Relaxed structures from a DFT study of an adlayer of CH2CHCH2 on Si-terminated NiSi2(111)

They can include metastable forms and reference structures, such as a clean host or a free molecule. Learned potentials proposed many of the starting structures, and made any amorphous part.

A slab (C12H20Ni36Si72), relaxed in rev-vdW-DF2 with the first 54 atoms held:
140
Lattice="11.5344 0 0 -5.7672 9.9891 0 0 0 30" pbc="T T F"
Si 0 2.22 6
Si 3.845 2.22 6
Si 7.69 2.22 6
Si -1.922 5.55 6
Si 1.922 5.55 6
Si 5.767 5.55 6
Si -3.845 8.879 6
Si 0 8.879 6
Si 3.845 8.879 6
Ni 1.922 1.11 6.785
Ni 5.767 1.11 6.785
Ni 9.612 1.11 6.785
Ni 0 4.44 6.785
Ni 3.845 4.44 6.785
Ni 7.69 4.44 6.785
Ni -1.922 7.769 6.785
Ni 1.922 7.769 6.785
Ni 5.767 7.769 6.785
Si 0 0 7.57
Si 3.845 0 7.57
Si 7.69 0 7.57
Si -1.922 3.33 7.57
Si 1.922 3.33 7.57
Si 5.767 3.33 7.57
Si -3.845 6.659 7.57
Si 0 6.659 7.57
Si 3.845 6.659 7.57
Si 1.922 1.11 9.139
Si 5.767 1.11 9.139
Si 9.612 1.11 9.139
Si 0 4.44 9.139
Si 3.845 4.44 9.139
Si 7.69 4.44 9.139
Si -1.922 7.769 9.139
Si 1.922 7.769 9.139
Si 5.767 7.769 9.139
Ni 0 0 9.924
Ni 3.845 0 9.924
Ni 7.69 0 9.924
Ni -1.922 3.33 9.924
Ni 1.922 3.33 9.924
Ni 5.767 3.33 9.924
Ni -3.845 6.659 9.924
Ni 0 6.659 9.924
Ni 3.845 6.659 9.924
Si 0 2.22 10.709
Si 3.845 2.22 10.709
Si 7.69 2.22 10.709
Si -1.922 5.55 10.709
Si 1.922 5.55 10.709
Si 5.767 5.55 10.709
Si -3.845 8.879 10.709
Si 0 8.879 10.709
Si 3.845 8.879 10.709
Si 1.908 3.284 12.287
Si 5.814 3.278 12.285
Si 9.629 3.291 12.291
Si -3.825 6.661 12.269
Si 0.026 6.658 12.282
Si 3.844 6.677 12.279
Si -1.892 9.947 12.309
Si 5.755 9.95 12.309
Si 1.979 9.973 12.335
Ni -0.013 2.173 13.042
Ni 3.869 2.178 13.043
Ni -1.894 5.535 12.99
Ni 1.91 5.534 13.022
Ni 5.793 5.553 12.974
Ni -3.854 8.858 13.043
Ni 0.06 8.859 13.045
Ni 7.734 2.203 13.126
Ni 3.873 8.835 13.128
Si 3.872 4.447 13.553
Si 7.71 4.461 13.738
Si 1.917 1.077 13.806
Si -0.013 4.407 13.785
Si -1.891 7.753 13.761
Si 5.802 1.059 13.866
Si 1.95 7.73 13.944
Si 5.788 7.708 13.949
Si 9.646 1.049 13.976
Si 5.772 5.421 15.371
Si -1.932 5.483 15.403
Si 1.926 5.465 15.44
Si 3.875 2.041 15.485
Si 0.018 2.138 15.539
Si -3.857 8.793 15.464
Si 7.778 2.042 15.637
Si 0.079 8.754 15.556
Ni 3.836 4.275 15.699
Si 3.936 8.738 15.692
Ni 7.663 4.28 15.94
Ni 0.011 4.359 16.025
Ni -1.911 7.724 15.982
Ni 1.929 1.037 16.062
Ni 5.804 0.984 16.143
Ni 1.984 7.608 16.248
Ni 9.717 0.989 16.28
Ni 5.869 7.514 16.264
Si 2.009 3.321 16.833
Si 5.686 3.283 16.794
Si -1.928 3.406 16.946
Si -1.936 9.872 16.926
Si 3.89 6.302 17.005
Si -0.118 6.523 16.977
Si -5.612 9.808 17.063
Si 1.951 9.86 17.074
Si -3.464 7.134 17.626
C 2.617 4.074 18.537
C 5.202 4.098 18.501
C 3.905 4.947 18.497
C -2.426 4.266 18.63
C -0.898 6.327 18.75
H 6.056 4.745 18.767
C -2.369 5.818 18.75
C -4.989 9.397 18.848
C -2.419 9.641 18.772
H 8.098 3.901 18.883
H 1.769 4.686 18.889
C -3.622 8.677 18.902
C 1.759 9.957 19
H 3.132 0.636 19.228
H 7.362 1.035 19.228
H -0.833 7.313 19.238
H 0.839 9.401 19.242
H 2.749 3.266 19.282
H 5.134 3.319 19.284
H -0.273 5.636 19.348
H 5.767 8.751 19.286
H -1.537 9.236 19.295
H 0.81 0.342 19.442
H -1.752 3.85 19.406
H 3.913 5.547 19.429
C 2.942 9.411 19.71
H 9.584 0.082 19.754
H -2.775 6.039 19.758
H -3.558 8.198 19.898
H 2.178 7.489 20.196
C 3.026 8.18 20.23
H 3.937 7.825 20.716

A slab (C12H20Ni36Si72), relaxed in rev-vdW-DF2 with the first 54 atoms held:
140
Lattice="11.5344 0 0 -5.7672 9.9891 0 0 0 30" pbc="T T F"
Si 0 2.22 6
Si 3.845 2.22 6
Si 7.69 2.22 6
Si -1.922 5.55 6
Si 1.922 5.55 6
Si 5.767 5.55 6
Si -3.845 8.879 6
Si 0 8.879 6
Si 3.845 8.879 6
Ni 1.922 1.11 6.785
Ni 5.767 1.11 6.785
Ni 9.612 1.11 6.785
Ni 0 4.44 6.785
Ni 3.845 4.44 6.785
Ni 7.69 4.44 6.785
Ni -1.922 7.769 6.785
Ni 1.922 7.769 6.785
Ni 5.767 7.769 6.785
Si 0 0 7.57
Si 3.845 0 7.57
Si 7.69 0 7.57
Si -1.922 3.33 7.57
Si 1.922 3.33 7.57
Si 5.767 3.33 7.57
Si -3.845 6.659 7.57
Si 0 6.659 7.57
Si 3.845 6.659 7.57
Si 1.922 1.11 9.139
Si 5.767 1.11 9.139
Si 9.612 1.11 9.139
Si 0 4.44 9.139
Si 3.845 4.44 9.139
Si 7.69 4.44 9.139
Si -1.922 7.769 9.139
Si 1.922 7.769 9.139
Si 5.767 7.769 9.139
Ni 0 0 9.924
Ni 3.845 0 9.924
Ni 7.69 0 9.924
Ni -1.922 3.33 9.924
Ni 1.922 3.33 9.924
Ni 5.767 3.33 9.924
Ni -3.845 6.659 9.924
Ni 0 6.659 9.924
Ni 3.845 6.659 9.924
Si 0 2.22 10.709
Si 3.845 2.22 10.709
Si 7.69 2.22 10.709
Si -1.922 5.55 10.709
Si 1.922 5.55 10.709
Si 5.767 5.55 10.709
Si -3.845 8.879 10.709
Si 0 8.879 10.709
Si 3.845 8.879 10.709
Si 1.951 3.314 12.278
Si 5.81 3.317 12.279
Si 9.616 3.313 12.296
Si 0.006 6.649 12.292
Si -3.823 6.652 12.29
Si 3.889 6.658 12.283
Si -5.746 9.967 12.299
Si -1.916 9.957 12.293
Si 1.936 9.975 12.3
Ni 0.026 2.204 13.025
Ni 3.883 2.2 13.007
Ni 1.958 5.535 13.019
Ni 5.813 5.541 13.015
Ni -0.007 8.862 13.047
Ni 3.879 8.87 13.031
Ni 7.71 2.201 13.072
Ni -1.925 5.534 13.055
Ni -3.845 8.853 13.09
Si 0.004 4.436 13.734
Si 1.956 1.107 13.783
Si 9.645 1.084 13.841
Si 3.91 4.433 13.766
Si 1.946 7.773 13.753
Si 5.782 1.08 13.863
Si 7.691 4.437 13.916
Si -1.912 7.739 13.902
Si 5.765 7.721 13.931
Si 3.888 2.177 15.41
Si 1.983 5.55 15.383
Si 0.076 2.207 15.474
Si 7.731 2.15 15.495
Si -1.952 5.527 15.532
Si 5.858 5.553 15.495
Si -0.002 8.832 15.527
Si -3.826 8.868 15.494
Si 3.917 8.858 15.527
Ni 1.976 1.126 16.031
Ni 0.052 4.443 15.959
Ni 3.93 4.402 15.985
Ni 1.969 7.802 15.976
Ni 5.787 1.054 16.149
Ni 9.707 1.11 16.101
Ni 7.704 4.321 16.224
Ni -1.919 7.724 16.194
Ni 5.807 7.729 16.22
Si 5.715 3.267 16.844
Si -1.796 3.326 16.864
Si 1.981 3.412 16.861
Si 0.123 6.611 16.899
Si 1.988 9.968 16.93
Si -5.678 9.986 16.97
Si -1.939 9.973 16.978
Si 3.537 6.438 17.135
Si -3.79 7.434 17.644
C 7.929 4.476 18.315
C -2.194 3.973 18.618
C 2.2 4.16 18.64
C 2.317 5.707 18.645
C 0.933 6.405 18.656
H 7.218 3.763 18.758
C 7.583 5.884 18.779
C -5.128 9.8 18.804
C -2.525 9.79 18.807
C 8.024 0.037 18.866
H -1.503 4.795 18.859
C -3.828 8.965 18.903
H 8.713 0.879 19.041
H 3.123 3.706 19.04
H 6.516 5.916 19.07
H 1.033 7.424 19.059
H 2.8 9.09 19.092
H 0.755 0.803 19.278
H 3.139 0.801 19.268
H 1.365 3.847 19.295
H 0.25 5.863 19.337
H -1.719 9.265 19.344
H 5.584 9.279 19.326
H 9.389 3.225 19.427
H 2.839 5.993 19.578
C 6.79 0.181 19.675
H -3.367 6.132 19.691
H 0.339 9.314 19.676
H -3.833 8.481 19.899
C 6.441 1.276 20.362
H 7.088 2.156 20.399
H 5.501 1.328 20.913

A slab (C15H25Ni36Si72), relaxed in rev-vdW-DF2 with the first 54 atoms held:
148
Lattice="11.5344 0 0 -5.7672 9.9891 0 0 0 30" pbc="T T F"
Si 0 2.22 6
Si 3.845 2.22 6
Si 7.69 2.22 6
Si -1.922 5.55 6
Si 1.922 5.55 6
Si 5.767 5.55 6
Si -3.845 8.879 6
Si 0 8.879 6
Si 3.845 8.879 6
Ni 1.922 1.11 6.785
Ni 5.767 1.11 6.785
Ni 9.612 1.11 6.785
Ni 0 4.44 6.785
Ni 3.845 4.44 6.785
Ni 7.69 4.44 6.785
Ni -1.922 7.769 6.785
Ni 1.922 7.769 6.785
Ni 5.767 7.769 6.785
Si 0 0 7.57
Si 3.845 0 7.57
Si 7.69 0 7.57
Si -1.922 3.33 7.57
Si 1.922 3.33 7.57
Si 5.767 3.33 7.57
Si -3.845 6.659 7.57
Si 0 6.659 7.57
Si 3.845 6.659 7.57
Si 1.922 1.11 9.139
Si 5.767 1.11 9.139
Si 9.612 1.11 9.139
Si 0 4.44 9.139
Si 3.845 4.44 9.139
Si 7.69 4.44 9.139
Si -1.922 7.769 9.139
Si 1.922 7.769 9.139
Si 5.767 7.769 9.139
Ni 0 0 9.924
Ni 3.845 0 9.924
Ni 7.69 0 9.924
Ni -1.922 3.33 9.924
Ni 1.922 3.33 9.924
Ni 5.767 3.33 9.924
Ni -3.845 6.659 9.924
Ni 0 6.659 9.924
Ni 3.845 6.659 9.924
Si 0 2.22 10.709
Si 3.845 2.22 10.709
Si 7.69 2.22 10.709
Si -1.922 5.55 10.709
Si 1.922 5.55 10.709
Si 5.767 5.55 10.709
Si -3.845 8.879 10.709
Si 0 8.879 10.709
Si 3.845 8.879 10.709
Si 1.92 3.312 12.274
Si 5.829 3.301 12.277
Si 9.615 3.307 12.299
Si -3.807 6.638 12.289
Si -0.006 6.636 12.311
Si 3.863 6.667 12.285
Si -1.878 9.943 12.288
Si -5.757 9.971 12.289
Si 1.941 9.963 12.307
Ni 0.005 2.206 13.034
Ni 3.889 2.177 12.998
Ni 1.923 5.54 13.029
Ni 5.824 5.534 13.023
Ni -3.82 8.86 13.011
Ni 3.869 8.867 13.046
Ni 7.711 2.189 13.075
Ni -1.932 5.501 13.086
Ni 0.029 8.85 13.078
Si 3.886 4.422 13.553
Si 1.946 1.091 13.723
Si 9.638 1.085 13.845
Si -1.903 7.735 13.845
Si 5.799 7.746 13.834
Si 5.795 1.074 13.888
Si 0.001 4.434 13.851
Si 1.954 7.758 13.864
Si 7.694 4.401 13.954
Si 3.889 2.195 15.388
Si -3.796 8.881 15.396
Si 7.739 2.123 15.53
Si 0.066 2.204 15.469
Si 5.846 5.531 15.467
Si 1.914 5.579 15.472
Si 3.919 8.85 15.519
Si -1.975 5.501 15.586
Si 0.03 8.843 15.581
Ni 3.831 4.456 15.701
Ni 1.984 1.104 15.956
Ni 9.704 1.08 16.104
Ni 0.048 4.426 16.112
Ni -1.934 7.734 16.105
Ni 5.858 7.737 16.099
Ni 2 7.762 16.133
Ni 5.769 1.101 16.18
Ni 7.625 4.273 16.294
Si 2.068 3.342 16.816
Si -1.824 3.287 16.912
Si 5.529 3.377 16.931
Si 3.941 6.521 16.871
Si -5.657 9.969 16.889
Si 0.029 6.642 16.975
Si -1.961 9.965 16.954
Si 1.988 9.979 17.013
Si -3.829 7.422 17.559
C 7.906 4.474 18.377
C 3.028 3.402 18.507
C 4.446 4.036 18.481
C 4.354 5.582 18.535
C 9.208 3.732 18.689
C -5.127 9.794 18.726
H 3.094 2.356 18.833
C 7.85 5.936 18.785
H 5.323 6.013 18.815
C -3.857 8.921 18.845
C -2.526 9.692 18.785
H 7.085 3.921 18.851
C -0.062 6.957 18.886
H -0.044 8.06 18.923
C 7.89 0.031 18.961
H 8.873 0.456 19.224
H 0.775 0.802 19.186
H -1.56 4.354 19.174
H -1.054 6.632 19.231
H 2.146 8.953 19.24
H 5.566 9.304 19.248
H 9.045 2.833 19.298
H 2.407 3.927 19.253
H 3.65 5.863 19.334
H -1.743 9.086 19.267
H 5.768 0.43 19.378
H 3.192 0.647 19.354
H 4.959 3.706 19.409
H -2.79 6.199 19.379
H 7.009 6.098 19.485
H 2.005 6.816 19.578
C 6.78 0.727 19.669
C 1.005 6.408 19.752
H -3.898 8.424 19.834
C 6.914 1.668 20.612
C 0.84 5.489 20.712
H -0.139 5.055 20.93
H 7.893 2.009 20.956
H 6.04 2.115 21.091
H 1.677 5.145 21.322

A slab (C15H25Ni36Si72), relaxed in rev-vdW-DF2 with the first 54 atoms held:
148
Lattice="11.5344 0 0 -5.7672 9.9891 0 0 0 30" pbc="T T F"
Si 0 2.22 6
Si 3.845 2.22 6
Si 7.69 2.22 6
Si -1.922 5.55 6
Si 1.922 5.55 6
Si 5.767 5.55 6
Si -3.845 8.879 6
Si 0 8.879 6
Si 3.845 8.879 6
Ni 1.922 1.11 6.785
Ni 5.767 1.11 6.785
Ni 9.612 1.11 6.785
Ni 0 4.44 6.785
Ni 3.845 4.44 6.785
Ni 7.69 4.44 6.785
Ni -1.922 7.769 6.785
Ni 1.922 7.769 6.785
Ni 5.767 7.769 6.785
Si 0 0 7.57
Si 3.845 0 7.57
Si 7.69 0 7.57
Si -1.922 3.33 7.57
Si 1.922 3.33 7.57
Si 5.767 3.33 7.57
Si -3.845 6.659 7.57
Si 0 6.659 7.57
Si 3.845 6.659 7.57
Si 1.922 1.11 9.139
Si 5.767 1.11 9.139
Si 9.612 1.11 9.139
Si 0 4.44 9.139
Si 3.845 4.44 9.139
Si 7.69 4.44 9.139
Si -1.922 7.769 9.139
Si 1.922 7.769 9.139
Si 5.767 7.769 9.139
Ni 0 0 9.924
Ni 3.845 0 9.924
Ni 7.69 0 9.924
Ni -1.922 3.33 9.924
Ni 1.922 3.33 9.924
Ni 5.767 3.33 9.924
Ni -3.845 6.659 9.924
Ni 0 6.659 9.924
Ni 3.845 6.659 9.924
Si 0 2.22 10.709
Si 3.845 2.22 10.709
Si 7.69 2.22 10.709
Si -1.922 5.55 10.709
Si 1.922 5.55 10.709
Si 5.767 5.55 10.709
Si -3.845 8.879 10.709
Si 0 8.879 10.709
Si 3.845 8.879 10.709
Si 1.92 3.311 12.273
Si 5.83 3.301 12.277
Si 9.618 3.308 12.299
Si -3.804 6.637 12.289
Si -0.005 6.641 12.312
Si 3.863 6.667 12.285
Si -1.879 9.946 12.288
Si -5.756 9.97 12.29
Si 1.942 9.966 12.307
Ni 0.006 2.204 13.032
Ni 3.889 2.178 13
Ni 1.922 5.538 13.028
Ni 5.825 5.535 13.021
Ni -3.819 8.859 13.011
Ni 3.868 8.868 13.048
Ni 7.713 2.191 13.075
Ni -1.927 5.503 13.09
Ni 0.027 8.859 13.076
Si 3.887 4.421 13.551
Si 1.947 1.091 13.726
Si 9.64 1.086 13.847
Si -1.901 7.737 13.844
Si 5.8 7.747 13.83
Si 5.797 1.079 13.897
Si 0.003 4.429 13.854
Si 1.949 7.759 13.853
Si 7.696 4.403 13.952
Si 3.892 2.2 15.393
Si -3.792 8.877 15.397
Si 7.748 2.126 15.528
Si 0.073 2.197 15.469
Si 5.843 5.531 15.461
Si 1.909 5.58 15.47
Si 3.918 8.851 15.522
Si -1.964 5.5 15.59
Si 0.026 8.859 15.586
Ni 3.826 4.459 15.7
Ni 1.991 1.101 15.959
Ni 9.71 1.08 16.107
Ni 0.054 4.415 16.117
Ni -1.927 7.732 16.104
Ni 5.86 7.737 16.094
Ni 1.99 7.767 16.118
Ni 5.775 1.12 16.194
Ni 7.623 4.274 16.29
Si 2.074 3.337 16.827
Si 3.933 6.533 16.848
Si -1.823 3.29 16.919
Si 5.528 3.406 16.945
Si -5.649 9.964 16.893
Si 0.038 6.638 16.972
Si -1.955 9.963 16.957
Si 1.992 9.978 17.009
Si -3.827 7.404 17.552
C 7.866 4.449 18.372
C 3.063 3.361 18.511
C 4.437 4.081 18.491
C 4.241 5.623 18.535
H 3.209 2.3 18.75
C 9.172 3.716 18.693
C -5.111 9.781 18.728
C 7.788 5.911 18.779
C -3.847 8.899 18.843
C -2.508 9.659 18.787
H 7.053 3.888 18.85
C -0.111 6.816 18.894
H 5.122 6.12 18.962
C 2.147 9.951 18.955
H -1.189 6.665 19.061
H 0.105 7.869 19.137
H 8.894 0.388 19.226
H 0.801 0.788 19.189
H -1.623 4.336 19.22
H 3.398 5.852 19.208
H 2.184 8.871 19.183
H -1.724 9.033 19.242
H 9.001 2.803 19.279
H 2.444 3.784 19.32
H 5.581 9.297 19.254
H 5.791 0.31 19.407
H 3.224 0.6 19.38
H 4.962 3.786 19.423
H 6.891 6.071 19.404
H -2.903 6.164 19.45
H 0.524 4.828 19.578
C 6.801 0.623 19.689
C 0.661 5.899 19.77
H -3.891 8.399 19.83
C 6.927 1.559 20.638
C 1.474 6.283 20.762
H 7.904 1.916 20.973
H 1.637 7.339 20.992
H 6.051 1.987 21.129
H 1.997 5.556 21.385

A slab (C15H25Ni36Si72), relaxed in rev-vdW-DF2 with the first 54 atoms held:
148
Lattice="11.5344 0 0 -5.7672 9.9891 0 0 0 30" pbc="T T F"
Si 0 2.22 6
Si 3.845 2.22 6
Si 7.69 2.22 6
Si -1.922 5.55 6
Si 1.922 5.55 6
Si 5.767 5.55 6
Si -3.845 8.879 6
Si 0 8.879 6
Si 3.845 8.879 6
Ni 1.922 1.11 6.785
Ni 5.767 1.11 6.785
Ni 9.612 1.11 6.785
Ni 0 4.44 6.785
Ni 3.845 4.44 6.785
Ni 7.69 4.44 6.785
Ni -1.922 7.769 6.785
Ni 1.922 7.769 6.785
Ni 5.767 7.769 6.785
Si 0 0 7.57
Si 3.845 0 7.57
Si 7.69 0 7.57
Si -1.922 3.33 7.57
Si 1.922 3.33 7.57
Si 5.767 3.33 7.57
Si -3.845 6.659 7.57
Si 0 6.659 7.57
Si 3.845 6.659 7.57
Si 1.922 1.11 9.139
Si 5.767 1.11 9.139
Si 9.612 1.11 9.139
Si 0 4.44 9.139
Si 3.845 4.44 9.139
Si 7.69 4.44 9.139
Si -1.922 7.769 9.139
Si 1.922 7.769 9.139
Si 5.767 7.769 9.139
Ni 0 0 9.924
Ni 3.845 0 9.924
Ni 7.69 0 9.924
Ni -1.922 3.33 9.924
Ni 1.922 3.33 9.924
Ni 5.767 3.33 9.924
Ni -3.845 6.659 9.924
Ni 0 6.659 9.924
Ni 3.845 6.659 9.924
Si 0 2.22 10.709
Si 3.845 2.22 10.709
Si 7.69 2.22 10.709
Si -1.922 5.55 10.709
Si 1.922 5.55 10.709
Si 5.767 5.55 10.709
Si -3.845 8.879 10.709
Si 0 8.879 10.709
Si 3.845 8.879 10.709
Si -1.914 3.314 12.3
Si 1.924 3.31 12.267
Si 5.83 3.305 12.282
Si -3.812 6.65 12.302
Si -0.01 6.631 12.295
Si 3.876 6.672 12.282
Si -1.896 9.947 12.289
Si -5.755 9.984 12.296
Si 1.942 9.964 12.305
Ni 0.015 2.223 13.033
Ni 3.885 2.178 13.001
Ni 1.923 5.544 13.003
Ni 5.816 5.534 13.038
Ni 0.012 8.838 13.041
Ni -3.833 8.879 13.043
Ni 7.72 2.189 13.072
Ni -1.923 5.512 13.086
Ni 3.874 8.874 13.055
Si 3.863 4.423 13.549
Si 1.946 1.115 13.783
Si 5.799 1.058 13.834
Si 9.655 1.097 13.849
Si 1.944 7.76 13.808
Si 0.012 4.447 13.87
Si 7.711 4.408 13.934
Si -1.914 7.74 13.857
Si 5.798 7.746 13.865
Si 3.93 2.187 15.392
Si 2.014 5.544 15.4
Si -3.801 8.942 15.436
Si 7.749 2.118 15.527
Si 0.087 2.24 15.472
Si 5.944 5.58 15.517
Si 0.024 8.786 15.527
Si 3.918 8.873 15.528
Si -1.909 5.515 15.587
Ni 3.984 4.451 15.696
Ni 2.009 1.192 16.038
Ni 5.808 1.012 16.101
Ni 9.723 1.109 16.11
Ni 0.137 4.457 16.139
Ni -1.951 7.746 16.121
Ni 1.996 7.743 16.057
Ni 5.858 7.774 16.142
Ni 7.705 4.276 16.26
Si 5.66 3.281 16.835
Si 3.921 6.529 16.826
Si 0.119 0.023 16.931
Si -1.766 3.309 16.916
Si 2.18 3.452 16.923
Si 0.066 6.662 17.012
Si 2.004 9.949 16.955
Si -1.931 9.968 16.958
Si -3.797 7.447 17.597
C 7.923 4.482 18.336
C 4.691 3.366 18.524
C 3.319 4.079 18.465
C 3.502 5.619 18.492
C -2.226 3.93 18.656
H 4.569 2.312 18.817
H 7.201 3.789 18.781
C 7.618 5.906 18.768
H 2.557 6.084 18.798
C -5.152 9.78 18.77
C -2.561 9.827 18.785
H -1.502 4.705 18.93
C -0.215 7.037 18.923
H -0.217 8.139 18.917
C -3.842 8.966 18.873
C 2.2 9.891 18.893
H 8.994 0.22 19.137
H 6.563 5.968 19.098
H -1.254 6.721 19.101
H 2.124 8.814 19.12
H 3.035 0.847 19.201
H 5.556 9.224 19.249
H 0.698 0.769 19.281
H 5.298 3.834 19.32
H 4.241 5.88 19.276
H 5.91 0.463 19.433
H 9.304 3.152 19.433
H 2.761 3.809 19.386
H -1.767 9.361 19.39
C 6.96 0.676 19.666
H -3.307 6.171 19.658
H -3.838 8.479 19.868
C 0.683 6.545 20.003
H 1.559 7.169 20.214
C 7.231 1.597 20.597
H -0.349 4.791 20.648
C 0.506 5.458 20.767
H 8.259 1.841 20.878
H 6.435 2.125 21.124
H 1.219 5.208 21.554

A slab (C15H25Ni36Si72), relaxed in rev-vdW-DF2 with the first 54 atoms held:
148
Lattice="11.5344 0 0 -5.7672 9.9891 0 0 0 30" pbc="T T F"
Si 0 2.22 6
Si 3.845 2.22 6
Si 7.69 2.22 6
Si -1.922 5.55 6
Si 1.922 5.55 6
Si 5.767 5.55 6
Si -3.845 8.879 6
Si 0 8.879 6
Si 3.845 8.879 6
Ni 1.922 1.11 6.785
Ni 5.767 1.11 6.785
Ni 9.612 1.11 6.785
Ni 0 4.44 6.785
Ni 3.845 4.44 6.785
Ni 7.69 4.44 6.785
Ni -1.922 7.769 6.785
Ni 1.922 7.769 6.785
Ni 5.767 7.769 6.785
Si 0 0 7.57
Si 3.845 0 7.57
Si 7.69 0 7.57
Si -1.922 3.33 7.57
Si 1.922 3.33 7.57
Si 5.767 3.33 7.57
Si -3.845 6.659 7.57
Si 0 6.659 7.57
Si 3.845 6.659 7.57
Si 1.922 1.11 9.139
Si 5.767 1.11 9.139
Si 9.612 1.11 9.139
Si 0 4.44 9.139
Si 3.845 4.44 9.139
Si 7.69 4.44 9.139
Si -1.922 7.769 9.139
Si 1.922 7.769 9.139
Si 5.767 7.769 9.139
Ni 0 0 9.924
Ni 3.845 0 9.924
Ni 7.69 0 9.924
Ni -1.922 3.33 9.924
Ni 1.922 3.33 9.924
Ni 5.767 3.33 9.924
Ni -3.845 6.659 9.924
Ni 0 6.659 9.924
Ni 3.845 6.659 9.924
Si 0 2.22 10.709
Si 3.845 2.22 10.709
Si 7.69 2.22 10.709
Si -1.922 5.55 10.709
Si 1.922 5.55 10.709
Si 5.767 5.55 10.709
Si -3.845 8.879 10.709
Si 0 8.879 10.709
Si 3.845 8.879 10.709
Si -1.899 3.302 12.288
Si 1.936 3.297 12.293
Si 5.803 3.288 12.296
Si 7.69 6.641 12.273
Si 0.041 6.662 12.284
Si 3.846 6.654 12.296
Si -1.876 9.958 12.293
Si 1.99 9.988 12.327
Si 5.765 9.958 12.299
Ni 0.002 2.184 13.044
Ni 3.878 2.177 13.037
Ni -1.896 5.542 12.985
Ni 1.927 5.524 13.027
Ni 5.765 5.526 13.002
Ni -3.837 8.857 13.007
Ni 0.075 8.879 13.043
Ni 7.742 2.218 13.114
Ni 3.884 8.843 13.11
Si -1.879 7.764 13.727
Si 1.936 1.079 13.759
Si -0.003 4.42 13.764
Si 3.857 4.413 13.773
Si 7.705 4.463 13.762
Si 5.812 1.086 13.89
Si 1.962 7.733 13.911
Si 5.805 7.714 13.886
Si 9.643 1.06 13.956
Si -1.938 5.511 15.387
Si 5.763 5.455 15.428
Si -3.801 8.823 15.41
Si 0.043 2.147 15.504
Si 3.89 2.132 15.477
Si 1.911 5.49 15.473
Si 0.1 8.822 15.539
Si 7.797 2.098 15.626
Si 3.957 8.774 15.643
Ni -1.861 7.756 15.942
Ni 1.966 1.044 15.994
Ni 7.647 4.333 15.976
Ni -0.009 4.376 15.995
Ni 3.813 4.356 16.003
Ni 5.83 1.048 16.175
Ni 5.928 7.599 16.156
Ni 1.988 7.663 16.197
Ni 9.734 1.017 16.254
Si 1.901 3.272 16.84
Si 5.712 3.315 16.901
Si -1.926 3.434 16.935
Si -0.086 6.561 16.927
Si -1.913 9.908 16.901
Si 3.952 6.484 16.971
Si -5.573 9.835 17.012
Si 1.985 9.895 17.067
Si -3.414 7.14 17.551
C -2.435 4.315 18.601
C -2.324 5.857 18.703
C -0.841 6.331 18.698
C -2.391 9.598 18.74
C 1.915 3.187 18.763
H 8.072 3.993 18.816
C -3.607 8.648 18.847
C -4.964 9.385 18.799
H -0.043 2.149 18.921
C 5.475 3.783 18.898
H 2.695 2.434 18.979
C 4.353 6.05 19.015
C 2.051 9.686 18.995
H 4.532 3.279 19.14
C 5.484 5.201 19.102
H 2.808 8.89 19.119
H 2.285 4.143 19.163
H 6.465 5.687 19.157
H -0.745 7.3 19.214
H 5.781 8.74 19.224
H -1.505 9.147 19.22
H 3.192 0.561 19.27
H 6.325 3.246 19.34
H -0.223 5.606 19.261
H 3.387 5.624 19.308
H 1.08 9.28 19.326
H 0.845 0.297 19.434
H -1.805 3.884 19.397
H 4.496 7.062 19.412
H 9.196 1.317 19.533
C 0.647 2.808 19.462
H -2.721 6.104 19.71
C 8.204 0.906 19.765
H -3.555 8.154 19.838
C 7.446 1.518 20.683
C 0.322 3.215 20.693
H 6.453 1.141 20.946
H 7.794 2.408 21.212
H -0.603 2.894 21.177
H 0.974 3.88 21.267
